Relaxed structures: F-43m GaSb(100) on I-4 ZnAl2Te4(100)

4 cells of GaSb(100) on 1 of ZnAl2Te4(100), with [010] along [010]; the film is strained by −1.7% and −3.1% in the plane and +2.5% along its normal. The learned potential PET-MAD placed the film on the substrate, for up to three pairs of terminations. DFT then relaxed up to 6 Å on each side of the interface, with the rest of the substrate held and the rest of the film rigid, and the same atoms of each slab alone.

The strained slab of F-43m GaSb(100) alone (32 Ga and 32 Sb atoms), relaxed in r2SCAN+rVV10:
64
Lattice="6.006 0 0 0 11.8358 0 0 0 40.32" pbc="T T F"
Sb 4.164 8.025 7.404
Sb 2.138 10.121 7.41
Ga 0.144 9.072 8.955
Ga 3.111 11.794 9.23
Ga 5 1.867 9.326
Ga 3.374 6.466 9.334
Sb 1.431 1.531 10.534
Sb 4.538 4.371 10.462
Sb 1.366 7.422 10.654
Sb 4.663 10.358 10.754
Ga 2.978 3.014 12.14
Ga 5.959 5.836 12.189
Ga 2.997 8.869 12.175
Ga 0.089 0.064 12.253
Sb 4.503 1.478 13.754
Sb 1.5 4.437 13.754
Sb 4.503 7.396 13.754
Sb 1.5 10.354 13.754
Ga 6.004 2.957 15.32
Ga 3.001 5.916 15.32
Ga 6.004 8.875 15.32
Ga 3.001 11.834 15.32
Sb 1.5 1.478 16.885
Sb 4.503 4.437 16.885
Sb 1.5 7.396 16.885
Sb 4.503 10.354 16.885
Ga 3.001 2.957 18.451
Ga 6.004 5.916 18.451
Ga 3.001 8.875 18.451
Ga 6.004 11.834 18.451
Sb 4.503 1.478 20.016
Sb 1.5 4.437 20.016
Sb 4.503 7.396 20.016
Sb 1.5 10.354 20.016
Ga 6.004 2.957 21.582
Ga 3.001 5.916 21.582
Ga 6.004 8.875 21.582
Ga 3.001 11.834 21.582
Sb 1.5 1.478 23.147
Sb 4.503 4.437 23.147
Sb 1.5 7.396 23.147
Sb 4.503 10.354 23.147
Ga 3.001 2.957 24.713
Ga 6.004 5.916 24.713
Ga 3.001 8.875 24.713
Ga 6.004 11.834 24.713
Sb 4.503 1.478 26.278
Sb 1.5 4.437 26.278
Sb 4.503 7.396 26.278
Sb 1.5 10.354 26.278
Ga 0.017 2.971 27.851
Ga 2.979 5.904 27.851
Ga 0.017 8.889 27.851
Ga 2.979 11.822 27.851
Sb 4.511 4.446 29.432
Sb 4.511 10.364 29.432
Sb 1.508 1.488 29.453
Sb 1.508 7.405 29.453
Ga 5.628 0.389 30.924
Ga 3.397 2.589 30.921
Ga 5.628 6.306 30.924
Ga 3.397 8.507 30.921
Sb 4.483 1.465 32.928
Sb 4.483 7.383 32.928

The interface (12 Al, 32 Ga, 32 Sb, 24 Te and 6 Zn atoms), relaxed in r2SCAN+rVV10:
106
Lattice="6.006 0 0 0 11.8358 0 0 0 56" pbc="T T F"
Te 4.556 7.337 6.657
Te 1.445 10.41 6.741
Al 5.968 8.815 8.162
Zn 3.402 6.426 8.685
Al 2.594 11.357 8.755
Te 1.428 1.603 9.762
Te 4.589 4.353 9.793
Te 1.482 7.556 9.993
Te 4.514 10.209 9.984
Zn 6.002 0.029 11.402
Al 3.015 2.972 11.394
Al 0.005 5.905 11.388
Te 4.437 7.488 12.802
Te 1.59 10.266 12.823
Te 4.572 1.57 12.979
Te 1.413 4.348 12.959
Al 3.003 0 14.392
Zn 3.003 5.918 14.392
Al 0 8.877 14.392
Te 1.434 1.57 15.805
Te 4.593 4.348 15.826
Te 1.569 7.488 15.982
Te 4.416 10.266 15.961
Zn 0 0 17.395
Al 3.003 2.959 17.395
Al 0 5.918 17.395
Te 4.437 7.488 18.808
Te 1.59 10.266 18.829
Te 4.572 1.57 18.985
Te 1.413 4.348 18.965
Zn 2.939 5.97 20.448
Al 0.014 8.864 20.402
Al 3.051 11.774 20.359
Te 4.641 4.364 21.648
Te 1.571 1.597 21.69
Te 4.392 10.209 22.024
Te 1.482 7.531 22.097
Zn 5.742 0.355 22.964
Al 3.094 3.03 23.302
Al 5.77 5.951 23.433
Te 4.895 1.869 24.817
Te 1.667 4.614 24.799
Ga 3.856 6.257 25.157
Ga 3.758 0.231 26.672
Sb 5.434 10.18 27.16
Sb 1.8 1.732 27.31
Sb 4.678 4.92 27.425
Sb 2.707 7.099 27.467
Ga 0.65 5.987 28.83
Ga 0.625 0.017 28.898
Ga 3.53 2.969 28.9
Ga 3.839 9.025 28.907
Sb 5.145 1.549 30.447
Sb 2.178 10.396 30.441
Sb 2.108 4.51 30.47
Sb 5.227 7.471 30.488
Ga 3.662 0.067 32.021
Ga 0.659 3.025 32.021
Ga 3.662 5.984 32.021
Ga 0.659 8.943 32.021
Sb 2.16 1.546 33.587
Sb 5.163 4.505 33.587
Sb 2.16 7.464 33.587
Sb 5.163 10.423 33.587
Ga 0.659 0.067 35.152
Ga 3.662 3.025 35.152
Ga 0.659 5.984 35.152
Ga 3.662 8.943 35.152
Sb 5.163 1.546 36.717
Sb 2.16 4.505 36.717
Sb 5.163 7.464 36.717
Sb 2.16 10.423 36.717
Ga 3.662 0.067 38.283
Ga 0.659 3.025 38.283
Ga 3.662 5.984 38.283
Ga 0.659 8.943 38.283
Sb 2.16 1.546 39.849
Sb 5.163 4.505 39.849
Sb 2.16 7.464 39.849
Sb 5.163 10.423 39.849
Ga 0.659 0.067 41.414
Ga 3.662 3.025 41.414
Ga 0.659 5.984 41.414
Ga 3.662 8.943 41.414
Sb 5.163 1.546 42.98
Sb 2.16 4.505 42.98
Sb 5.163 7.464 42.98
Sb 2.16 10.423 42.98
Ga 3.662 0.067 44.545
Ga 0.659 3.025 44.545
Ga 3.662 5.984 44.545
Ga 0.659 8.943 44.545
Sb 2.155 1.56 46.102
Sb 5.174 4.495 46.101
Sb 2.155 7.478 46.102
Sb 5.174 10.413 46.101
Ga 0.66 0.07 47.705
Ga 3.665 3.029 47.712
Ga 0.66 5.987 47.705
Ga 3.665 8.946 47.712
Sb 4.913 1.29 49.345
Sb 2.424 4.776 49.346
Sb 4.913 7.208 49.345
Sb 2.424 10.694 49.346
Ga 0.661 3.038 49.484
Ga 0.661 8.956 49.484

The strained slab of F-43m GaSb(100) alone (32 Ga and 32 Sb atoms), relaxed in r2SCAN+rVV10:
64
Lattice="6.006 0 0 0 11.8358 0 0 0 35.84" pbc="T T F"
Ga 3.664 0.044 6.751
Ga 3.664 5.962 6.756
Sb 1.899 1.793 6.853
Sb 5.43 4.214 6.853
Sb 1.899 7.711 6.853
Sb 5.43 10.132 6.853
Ga 0.66 0.046 8.511
Ga 3.664 3.004 8.516
Ga 0.66 5.964 8.512
Ga 3.663 8.923 8.516
Sb 5.16 1.518 10.099
Sb 2.168 4.492 10.099
Sb 5.16 7.436 10.099
Sb 2.168 10.41 10.099
Ga 3.666 0.044 11.654
Ga 0.663 3.003 11.654
Ga 3.666 5.962 11.654
Ga 0.663 8.921 11.654
Sb 2.164 1.524 13.22
Sb 5.167 4.483 13.22
Sb 2.164 7.442 13.22
Sb 5.167 10.401 13.22
Ga 0.663 0.044 14.785
Ga 3.666 3.003 14.785
Ga 0.663 5.962 14.785
Ga 3.666 8.921 14.785
Sb 5.167 1.524 16.351
Sb 2.164 4.483 16.351
Sb 5.167 7.442 16.351
Sb 2.164 10.401 16.351
Ga 3.666 0.044 17.916
Ga 0.663 3.003 17.916
Ga 3.666 5.962 17.916
Ga 0.663 8.921 17.916
Sb 2.164 1.524 19.482
Sb 5.167 4.483 19.482
Sb 2.164 7.442 19.482
Sb 5.167 10.401 19.482
Ga 0.663 0.044 21.047
Ga 3.666 3.003 21.047
Ga 0.663 5.962 21.047
Ga 3.666 8.921 21.047
Sb 5.167 1.524 22.613
Sb 2.164 4.483 22.613
Sb 5.167 7.442 22.613
Sb 2.164 10.401 22.613
Ga 3.666 0.044 24.178
Ga 0.663 3.003 24.178
Ga 3.666 5.962 24.178
Ga 0.663 8.921 24.178
Sb 2.159 1.538 25.736
Sb 5.178 4.473 25.734
Sb 2.159 7.456 25.736
Sb 5.178 10.391 25.734
Ga 0.664 0.047 27.338
Ga 3.669 3.006 27.345
Ga 0.664 5.965 27.338
Ga 3.669 8.924 27.345
Sb 4.918 1.268 28.978
Sb 2.428 4.754 28.979
Sb 4.918 7.186 28.978
Sb 2.428 10.672 28.979
Ga 0.665 3.016 29.117
Ga 0.665 8.934 29.117
